Relaxed point defects in ScSbSe3 (R3m)

Each is one defect in a periodic cell, named by the atoms that it adds and removes. Nearby atoms may have rearranged, and its site needn't be the most stable one. Unless it was free, the lattice is the bulk crystal's, which may come from another functional.

Sc in place of one Se atom (Sb10Sc11Se29, charge +1), relaxed in r2SCAN+rVV10:
50
Lattice="9.8387 -3.4082 0 -3.9355 2.2721 -9.5003 0 13.6328 0" pbc="T T T"
Sc 2.011 5.69 -9.469
Sc 5.882 5.659 -9.471
Sc 1.991 12.505 -9.451
Sc 3.952 9.042 -9.441
Sc 0.007 9.078 -9.429
Sc -1.933 12.432 -9.409
Se 1.987 1.15 -8.11
Se 3.912 4.528 -8.103
Se -1.977 7.926 -8.123
Se 1.967 7.923 -8.098
Se 5.919 7.924 -8.079
Se 0.032 11.329 -8.08
Se 3.959 11.344 -8.11
Se 5.952 1.092 -8.042
Se -0.084 4.523 -8.03
Se -1.959 14.844 -8.011
Sc -1.958 3.435 -6.552
Se 5.818 3.512 -5.265
Se 0.006 6.846 -5.27
Se 3.936 -0.019 -5.189
Se 1.998 3.431 -5.236
Se -1.965 10.245 -5.183
Se 5.917 10.224 -5.194
Se 0.075 13.541 -5.23
Se 3.931 6.854 -5.137
Se 1.968 10.223 -5.144
Sb 7.77 2.122 -4.182
Sb -0.215 2.276 -4.12
Sb 6.057 -1.058 -3.925
Sb 3.896 2.243 -3.625
Sb 1.877 5.624 -3.629
Sb 5.905 5.682 -3.615
Sb -0.036 9.051 -3.648
Sb 3.906 9.069 -3.596
Sb 7.865 9.098 -3.63
Sb 1.972 12.471 -3.563
Se 7.91 -2.241 -1.611
Se 2.009 1.12 -1.616
Se 5.898 1.173 -1.609
Se -0.023 4.529 -1.616
Se 3.936 4.535 -1.621
Se 7.868 4.547 -1.596
Se 1.981 7.966 -1.597
Se 5.934 7.969 -1.612
Se 0.047 11.344 -1.582
Se 3.913 11.367 -1.549
Sc 3.984 -0.018 -0.051
Sc 1.924 3.47 -0.065
Sc 7.822 0.036 -0.008
Sc 9.782 10.195 -0.034

Sc in place of one Se atom (Sb10Sc11Se29, charge +3), loosely relaxed in r2SCAN+rVV10:
50
Lattice="9.8387 -3.4082 0 -3.9355 2.2721 -9.5003 0 13.6328 0" pbc="T T T"
Sc 3.86 2.296 -9.45
Sc -1.957 12.381 -9.469
Sc 1.945 12.493 -9.459
Sc 5.919 5.638 -9.394
Sc 2.007 5.657 -9.426
Sc 0.021 9.066 -9.433
Sc 3.941 9.09 -9.433
Se 1.94 1.123 -8.106
Se -1.944 7.917 -8.071
Se 1.988 7.898 -8.098
Se 5.895 7.931 -8.097
Se 0.008 11.339 -8.09
Se 3.92 11.349 -8.118
Se -2.007 14.825 -8.071
Se 5.95 1.064 -8.035
Se -0.115 4.457 -7.989
Se 3.923 4.499 -8.048
Sc -2.031 3.323 -6.673
Se 3.964 -0.006 -5.217
Se 2.006 3.415 -5.176
Se 5.977 3.433 -5.17
Se 0 6.846 -5.16
Se 3.949 6.865 -5.197
Se -1.953 10.287 -5.227
Se 1.983 10.252 -5.213
Se 5.918 10.254 -5.227
Se 0.053 13.706 -5.187
Sb 6.058 -1.072 -3.896
Sb -0.063 2.321 -3.729
Sb 3.976 2.264 -3.667
Sb 5.915 5.77 -3.657
Sb 7.881 9.137 -3.683
Sb 0.036 9.158 -3.696
Sb 7.895 2.392 -3.614
Sb 1.981 5.66 -3.636
Sb 3.916 9.089 -3.643
Sb 2.013 12.507 -3.62
Se 1.917 1.158 -1.677
Se 7.864 4.409 -1.659
Se 7.88 -2.217 -1.634
Se 5.885 1.142 -1.578
Se -0.006 4.52 -1.558
Se 3.96 4.505 -1.595
Se 1.977 7.942 -1.612
Se 5.926 7.936 -1.639
Se -0.001 11.325 -1.606
Se 3.876 11.372 -1.596
Sc 3.986 -0.053 -0.063
Sc 9.725 10.183 -0.09
Sc 1.967 3.495 -0.029

Sc in place of one Se atom (Sb10Sc11Se29, charge +5), loosely relaxed in r2SCAN+rVV10:
50
Lattice="9.8387 -3.4082 0 -3.9355 2.2721 -9.5003 0 13.6328 0" pbc="T T T"
Sc -1.984 5.669 -9.382
Sc 1.957 5.67 -9.441
Sc 5.887 5.683 -9.437
Sc -0.048 8.977 -9.379
Sc 3.975 9.032 -9.43
Sc -1.955 12.532 -9.444
Sc 5.866 12.475 -9.423
Se 0.039 11.35 -8.164
Se 5.704 1.143 -8.129
Se 0.005 4.423 -8.092
Se 3.886 4.423 -8.107
Se 1.985 7.933 -8.101
Se 5.939 7.922 -8.099
Se 3.831 11.423 -8.14
Se -1.929 14.795 -8.113
Se -2.008 7.914 -8.049
Sc 2.146 1.176 -6.561
Se 0.149 13.674 -5.375
Se 2.018 3.393 -5.259
Se 5.899 3.383 -5.279
Se 3.931 6.893 -5.288
Se 1.948 10.28 -5.272
Se 3.956 0.048 -5.18
Se -1.951 3.418 -5.236
Se 0.033 6.889 -5.232
Se -1.993 10.224 -5.249
Se 5.965 10.22 -5.225
Sb 0.001 2.334 -3.768
Sb 5.867 5.585 -3.765
Sb 3.918 9.145 -3.817
Sb 7.892 2.319 -3.734
Sb -0.058 9.108 -3.674
Sb 1.924 12.449 -3.652
Sb 6.053 -1.225 -3.55
Sb 3.969 2.307 -3.578
Sb 2.02 5.962 -3.6
Sb 7.73 8.922 -3.628
Se 5.996 7.853 -1.781
Se 1.837 1.217 -1.668
Se 0.119 4.562 -1.726
Se 1.987 7.872 -1.665
Se 7.744 -2.193 -1.609
Se 5.867 1.084 -1.594
Se 3.929 4.531 -1.601
Se 7.876 4.539 -1.637
Se 0.043 11.384 -1.621
Se 3.976 11.409 -1.568
Sc 8.102 0.189 -0.25
Sc 3.649 0.154 -0.206
Sc 5.858 9.909 -0.225

Sc in place of one Se atom (Sb10Sc11Se29, charge -1), loosely relaxed in r2SCAN+rVV10:
50
Lattice="9.8387 -3.4082 0 -3.9355 2.2721 -9.5003 0 13.6328 0" pbc="T T T"
Sc 1.939 5.613 -9.455
Sc -1.965 12.353 -9.455
Sc -1.945 5.626 -9.424
Sc -3.876 8.983 -9.435
Sc 0.049 8.953 -9.358
Sc 3.97 8.981 -9.394
Sc 1.927 12.341 -9.389
Sc 5.75 12.297 -9.295
Se 5.796 1.092 -8.065
Se 2.015 1.155 -8.122
Se 3.928 4.367 -8.129
Se 0.023 4.451 -8.087
Se -1.982 7.847 -8.016
Se 1.996 7.794 -8.021
Se 5.923 7.799 -8.042
Se -0.034 11.214 -8.003
Se 3.866 11.192 -7.899
Se -1.836 14.611 -7.921
Sc 3.903 2.19 -6.563
Sb -0.17 13.702 -5.932
Se -2.11 3.672 -5.562
Se 5.8 10.119 -5.378
Se 0.016 6.854 -5.155
Se -1.987 10.11 -5.172
Se 3.969 6.845 -5.127
Se 3.455 0.078 -4.978
Se 1.976 3.407 -5.044
Se 5.85 3.436 -5.042
Se 1.913 10.291 -5.003
Sb 7.86 9.12 -3.996
Sb 6.139 -1.259 -3.936
Sb -0.767 2.042 -3.941
Sb 7.86 2.263 -3.698
Sb 1.995 5.7 -3.671
Sb 0.055 9.164 -3.57
Sb 3.828 9.232 -3.593
Sb 5.867 5.738 -3.519
Sb 3.547 2.024 -3.302
Se 5.878 1.05 -1.668
Se 0.054 4.512 -1.59
Se 1.995 7.876 -1.564
Se 7.849 4.415 -1.543
Se 3.906 4.518 -1.518
Se 5.899 7.845 -1.477
Se 3.989 11.281 -1.498
Se 1.835 1.02 -1.403
Se 0.023 11.291 -1.44
Se 7.888 -2.532 -1.289
Sc 7.899 -0.092 -0.289
Sc 3.92 -0.023 -0.046

Sc in place of one Se atom (Sb10Sc11Se29, charge -3), loosely relaxed in r2SCAN+rVV10:
50
Lattice="9.8387 -3.4082 0 -3.9355 2.2721 -9.5003 0 13.6328 0" pbc="T T T"
Sc 2.018 5.673 -9.463
Sc 5.885 5.65 -9.468
Sc 3.973 9.022 -9.454
Sc -1.923 12.456 -9.452
Sc 0.019 9.066 -9.407
Sc 1.974 12.498 -9.448
Se 1.949 1.115 -8.079
Se 5.902 1.114 -8.069
Se 3.924 4.517 -8.086
Se -1.979 7.918 -8.084
Se 1.992 7.944 -8.085
Se 5.926 7.901 -8.098
Se 0.005 11.336 -8.058
Se 3.939 11.322 -8.083
Se -0.056 4.542 -8.033
Se -1.975 14.783 -8.028
Sc -2.016 3.429 -6.656
Se 3.803 0.127 -5.294
Se 5.791 3.501 -5.299
Se 0.238 7.059 -5.263
Se 1.915 3.455 -5.166
Se 5.88 9.928 -5.213
Se -1.913 10.191 -5.167
Se -0.028 13.628 -5.164
Se 3.939 6.758 -5.115
Se 2.044 10.332 -5.147
Sb 6.249 -0.738 -4.377
Sb 7.718 1.767 -4.38
Sb -0.28 2.407 -3.833
Sb 3.947 2.241 -3.683
Sb 1.887 5.71 -3.673
Sb 0.064 9.04 -3.657
Sb 5.946 5.579 -3.633
Sb 4.005 9.087 -3.638
Sb 7.816 9.077 -3.648
Sb 2.004 12.56 -3.614
Se 7.877 4.535 -1.578
Se 3.945 4.551 -1.564
Se 5.896 7.937 -1.567
Se 3.919 11.337 -1.559
Se 7.869 -2.285 -1.541
Se 1.99 1.128 -1.545
Se -0.022 4.5 -1.549
Se 1.965 7.928 -1.542
Se 0.045 11.369 -1.534
Se 5.829 1.196 -1.433
Sc 3.98 -0.012 -0.026
Sc 7.759 0.032 -0.015
Sc 1.937 3.463 -0.049
Sc 9.758 10.181 -0.033

Sc in place of one Se atom (Sb10Sc11Se29, charge +2, atomic moments summing to 0.5 μB), loosely relaxed in r2SCAN+rVV10:
50
Lattice="9.8387 -3.4082 0 -3.9355 2.2721 -9.5003 0 13.6328 0" pbc="T T T"
Sc 3.879 2.307 -9.49
Sc 2.017 5.691 -9.458
Sc 5.882 5.654 -9.46
Sc 1.979 12.494 -9.455
Sc 3.94 9.041 -9.445
Sc 0.008 9.078 -9.431
Sc -1.945 12.411 -9.438
Se 1.972 1.14 -8.12
Se 3.917 4.519 -8.084
Se -1.977 7.923 -8.121
Se 1.963 7.914 -8.091
Se 5.915 7.924 -8.091
Se 0.019 11.34 -8.086
Se 3.948 11.341 -8.121
Se 5.951 1.081 -8.04
Se -0.096 4.503 -8.025
Se -1.966 14.848 -8.026
Sc -1.982 3.407 -6.61
Se 3.942 -0.028 -5.192
Se 2.004 3.424 -5.222
Se 5.87 3.483 -5.236
Se -0.002 6.845 -5.242
Se 3.939 6.853 -5.163
Se 1.962 10.227 -5.168
Se 5.91 10.244 -5.201
Se -1.963 10.256 -5.203
Se 0.069 13.596 -5.218
Sb 7.817 2.18 -4.005
Sb -0.154 2.304 -3.988
Sb 6.005 -1.082 -3.87
Sb -0.023 9.084 -3.662
Sb 7.863 9.11 -3.652
Sb 3.922 2.248 -3.639
Sb 1.922 5.644 -3.642
Sb 5.92 5.708 -3.622
Sb 3.898 9.064 -3.618
Sb 1.974 12.476 -3.58
Se 7.908 -2.232 -1.623
Se 1.99 1.121 -1.638
Se 5.902 1.172 -1.615
Se -0.028 4.519 -1.622
Se 3.94 4.526 -1.616
Se 7.86 4.522 -1.616
Se 1.981 7.957 -1.611
Se 5.927 7.954 -1.63
Se 0.03 11.333 -1.598
Se 3.906 11.368 -1.58
Sc 3.986 -0.029 -0.066
Sc 1.929 3.479 -0.066
Sc 9.765 10.184 -0.054

Sc in place of one Se atom (Sb10Sc11Se29, charge +4, atomic moments summing to 0.4 μB), loosely relaxed in r2SCAN+rVV10:
50
Lattice="9.8387 -3.4082 0 -3.9355 2.2721 -9.5003 0 13.6328 0" pbc="T T T"
Sc -1.985 5.654 -9.405
Sc 1.955 5.672 -9.443
Sc 5.875 5.656 -9.437
Sc -0.038 8.998 -9.392
Sc 3.971 9.06 -9.435
Sc -1.964 12.525 -9.449
Sc 5.898 12.475 -9.438
Se 0.028 11.356 -8.162
Se 5.747 1.134 -8.135
Se 0.004 4.437 -8.093
Se 3.884 4.433 -8.105
Se -1.997 7.911 -8.07
Se 1.985 7.94 -8.111
Se 5.928 7.914 -8.111
Se 3.858 11.43 -8.141
Se -1.929 14.779 -8.11
Sc 2.107 1.184 -6.666
Se 0.133 13.677 -5.38
Se 2.014 3.397 -5.274
Se 3.919 6.877 -5.256
Se 1.959 10.273 -5.269
Se 3.948 0.05 -5.216
Se -1.94 3.416 -5.229
Se 5.903 3.404 -5.249
Se 0.024 6.888 -5.221
Se -1.999 10.223 -5.241
Se 5.958 10.214 -5.219
Sb 0.026 2.316 -3.769
Sb 3.911 9.145 -3.778
Sb 7.889 2.306 -3.701
Sb 5.856 5.605 -3.722
Sb -0.057 9.117 -3.676
Sb 1.946 12.469 -3.681
Sb 6.06 -1.224 -3.573
Sb 3.962 2.291 -3.605
Sb 1.992 5.932 -3.595
Sb 7.736 8.931 -3.62
Se 7.775 -2.217 -1.664
Se 1.9 1.179 -1.65
Se 0.057 4.535 -1.691
Se 1.979 7.865 -1.67
Se 5.988 7.935 -1.743
Se 5.87 1.11 -1.633
Se 3.932 4.536 -1.611
Se 7.875 4.545 -1.636
Se 0.038 11.38 -1.623
Se 3.939 11.391 -1.625
Sc 8.007 0.117 -0.184
Sc 5.865 10.05 -0.15
Sc 3.755 0.093 -0.146

Sc in place of one Se atom (Sb10Sc11Se29, charge -2, atomic moments summing to 0.5 μB), loosely relaxed in r2SCAN+rVV10:
50
Lattice="9.8387 -3.4082 0 -3.9355 2.2721 -9.5003 0 13.6328 0" pbc="T T T"
Sc -1.966 5.635 -9.452
Sc -2.005 12.428 -9.461
Sc 1.924 5.613 -9.449
Sc -3.893 9 -9.447
Sc 0.023 8.97 -9.363
Sc 3.934 8.988 -9.406
Sc 1.89 12.364 -9.369
Sc 5.759 12.291 -9.317
Se 5.797 1.099 -8.082
Se 1.98 1.168 -8.079
Se 3.92 4.381 -8.123
Se -0.011 4.465 -8.096
Se 5.895 7.821 -8.057
Se 1.969 7.809 -8.019
Se -2.009 7.852 -8.031
Se -0.096 11.23 -8.02
Se -1.942 14.677 -8.021
Se 3.837 11.205 -7.931
Sc 3.922 2.19 -6.567
Sb 0.083 13.461 -5.693
Se -2.031 3.619 -5.556
Se 5.79 10.148 -5.394
Se 0.023 6.835 -5.161
Se 1.988 3.403 -5.053
Se 5.869 3.431 -5.053
Se 3.969 6.861 -5.126
Se -2.007 10.093 -5.146
Se 3.672 0.062 -4.977
Se 1.9 10.311 -4.985
Sb -0.619 1.931 -3.952
Sb 7.901 9.152 -3.966
Sb 6.263 -1.33 -3.911
Sb 7.871 2.21 -3.726
Sb 2.001 5.709 -3.664
Sb 0.036 9.161 -3.572
Sb 3.843 9.26 -3.611
Sb 5.87 5.735 -3.522
Sb 3.61 2.022 -3.311
Se 5.859 1.07 -1.621
Se 0.026 4.521 -1.597
Se 1.978 7.888 -1.568
Se 1.823 1.053 -1.468
Se 7.827 4.43 -1.541
Se 3.893 4.52 -1.514
Se 5.86 7.849 -1.473
Se -0.042 11.292 -1.499
Se 3.962 11.294 -1.498
Se 7.827 -2.492 -1.278
Sc 7.869 -0.093 -0.268
Sc 3.836 -0.035 -0.024

Sc in place of one Se atom (Sb10Sc11Se29, charge -4, atomic moments summing to 0.5 μB), loosely relaxed in r2SCAN+rVV10:
50
Lattice="9.8387 -3.4082 0 -3.9355 2.2721 -9.5003 0 13.6328 0" pbc="T T T"
Sc 3.835 2.301 -9.489
Sc 5.893 5.643 -9.452
Sc 2.015 5.663 -9.484
Sc 3.971 9.025 -9.458
Sc -1.924 12.455 -9.462
Sc 0.016 9.072 -9.407
Sc 1.971 12.501 -9.432
Se 1.937 1.126 -8.072
Se 3.913 4.534 -8.081
Se -1.961 7.939 -8.052
Se 1.996 7.937 -8.098
Se 5.927 7.906 -8.099
Se -0.003 11.335 -8.054
Se 3.939 11.316 -8.061
Se -1.952 14.772 -8.05
Se 5.908 1.113 -8.048
Se -0.031 4.544 -8.043
Sc -1.98 3.411 -6.68
Se 3.804 0.148 -5.268
Se 0.225 7.098 -5.307
Se 1.931 3.416 -5.187
Se 5.785 3.528 -5.243
Se 5.871 9.9 -5.237
Se 2.059 10.338 -5.16
Se -0.005 13.587 -5.166
Se 3.904 6.753 -5.107
Se -1.921 10.215 -5.149
Sb 6.323 -0.816 -4.435
Sb 7.835 1.699 -4.411
Sb -0.41 2.471 -3.891
Sb 3.919 2.252 -3.683
Sb 1.821 5.666 -3.716
Sb 0.054 9.048 -3.673
Sb 3.987 9.079 -3.657
Sb 5.913 5.579 -3.623
Sb 7.825 9.113 -3.648
Sb 1.996 12.566 -3.634
Se 7.882 4.535 -1.58
Se 3.929 4.564 -1.56
Se 7.875 -2.28 -1.487
Se 1.971 1.143 -1.537
Se 5.85 1.189 -1.47
Se -0.009 4.512 -1.461
Se 1.966 7.922 -1.547
Se 5.899 7.954 -1.54
Se 3.929 11.336 -1.546
Se 0.035 11.371 -1.529
Sc 3.985 -0.006 -0.053
Sc 1.937 3.471 -0.018
Sc 9.757 10.184 -0.005

Sb in place of one Se atom (Sb11Sc10Se29, charge -1), relaxed in r2SCAN+rVV10:
50
Lattice="9.8387 -3.4082 0 -3.9355 2.2721 -9.5003 0 13.6328 0" pbc="T T T"
Sc 0.003 2.25 -9.491
Sc 1.998 5.689 -9.483
Sc 5.897 5.673 -9.471
Sc 0 9.075 -9.451
Sc -1.956 12.466 -9.452
Sc 1.964 12.496 -9.459
Sc 5.889 12.486 -9.494
Sc 3.943 9.077 -9.44
Se 5.879 1.134 -8.158
Se 1.972 1.129 -8.121
Se 0.009 4.534 -8.146
Se 3.932 4.521 -8.132
Se -1.977 7.918 -8.127
Se 1.959 7.94 -8.105
Se 5.901 7.924 -8.1
Se 0 11.328 -8.099
Se 3.936 11.362 -8.109
Se -1.979 14.747 -8.129
Sb -1.949 3.437 -5.663
Se 3.913 0.045 -5.244
Se 2.018 3.45 -5.243
Se 5.885 3.448 -5.242
Se 3.968 6.843 -5.197
Se 0.053 6.865 -5.245
Se -1.943 10.231 -5.214
Se 1.993 10.247 -5.196
Se 5.924 10.206 -5.238
Se 0.028 13.602 -5.233
Sb 5.949 -1.093 -3.805
Sb 7.855 2.212 -3.795
Sb -0.052 2.308 -3.802
Sb 3.918 2.268 -3.659
Sb 1.957 5.683 -3.672
Sb 5.915 5.667 -3.652
Sb -0.01 9.071 -3.655
Sb 7.874 9.097 -3.662
Sb 3.95 9.109 -3.642
Sb 1.974 12.507 -3.633
Se 0.006 4.544 -1.652
Se 7.866 -2.281 -1.645
Se 2.015 1.105 -1.605
Se 5.902 1.158 -1.648
Se 3.946 4.552 -1.638
Se 7.879 4.605 -1.591
Se 1.968 7.94 -1.631
Se 5.902 7.956 -1.619
Se 3.901 11.32 -1.584
Se 0.005 11.359 -1.624
Sc 7.844 0.004 -0.014
Sc 1.962 3.398 -0.005
